Relaxed structures: P63/mmc WS2(0001) on P42/mnm TiO2(101)

6 cells of WS2(0001) on 2 of TiO2(101), with [1-100] along [10-1]; the film is strained by −0.5% and −3.4% in the plane and +1.6% along its normal. The learned potential PET-MAD placed the film on the substrate, for up to three pairs of terminations. DFT then relaxed up to 6 Å on each side of the interface, with the rest of the substrate held and the rest of the film rigid, and the same atoms of each slab alone.

The strained slab of P63/mmc WS2(0001) alone (48 S and 24 W atoms), relaxed in r2SCAN+rVV10:
72
Lattice="0 5.4581 0 -9.175 0 0 0 0 35.84" pbc="T T F"
S -8.008 2.665 6.848
S -4.95 2.664 6.848
S -1.893 2.665 6.848
S -6.479 5.394 6.848
S -3.422 5.394 6.848
S -0.363 5.394 6.849
W -6.479 1.746 8.433
W -3.421 1.746 8.433
W -0.363 1.746 8.433
W -8.009 4.475 8.433
W -4.95 4.475 8.433
W -1.892 4.475 8.433
S -8.008 2.664 10.017
S -4.951 2.665 10.017
S -1.892 2.665 10.016
S -6.479 5.394 10.017
S -3.422 5.394 10.017
S -0.363 5.394 10.016
S -8.008 0.883 13.162
S -4.949 0.883 13.162
S -1.891 0.883 13.162
S -6.479 3.612 13.162
S -3.42 3.612 13.162
S -0.362 3.612 13.162
W -6.479 1.801 14.744
W -3.421 1.801 14.744
W -0.362 1.801 14.744
W -8.008 4.53 14.744
W -4.95 4.53 14.744
W -1.891 4.53 14.744
S -8.008 0.883 16.327
S -4.949 0.883 16.327
S -1.891 0.883 16.327
S -6.479 3.613 16.327
S -3.42 3.613 16.327
S -0.362 3.613 16.327
S -6.478 1.793 19.47
S -3.42 1.793 19.47
S -0.361 1.793 19.47
S -8.007 4.522 19.47
S -4.949 4.522 19.47
S -1.891 4.522 19.47
W -8.008 0.875 21.052
W -4.949 0.875 21.052
W -1.891 0.875 21.052
W -6.478 3.604 21.052
W -3.42 3.604 21.052
W -0.362 3.604 21.052
S -6.478 1.792 22.635
S -3.419 1.792 22.635
S -0.361 1.792 22.635
S -8.007 4.522 22.635
S -4.949 4.522 22.635
S -1.89 4.522 22.635
S -8.015 0.872 25.693
S -4.957 0.872 25.693
S -1.898 0.872 25.693
S -6.486 3.601 25.693
S -3.427 3.601 25.693
S -0.369 3.601 25.693
W -6.486 1.79 27.275
W -3.428 1.79 27.275
W -0.37 1.79 27.275
W -8.016 4.519 27.275
W -4.957 4.519 27.275
W -1.899 4.519 27.275
S -8.014 0.874 28.857
S -4.955 0.874 28.857
S -1.897 0.874 28.857
S -6.484 3.603 28.857
S -3.426 3.603 28.857
S -0.368 3.603 28.857
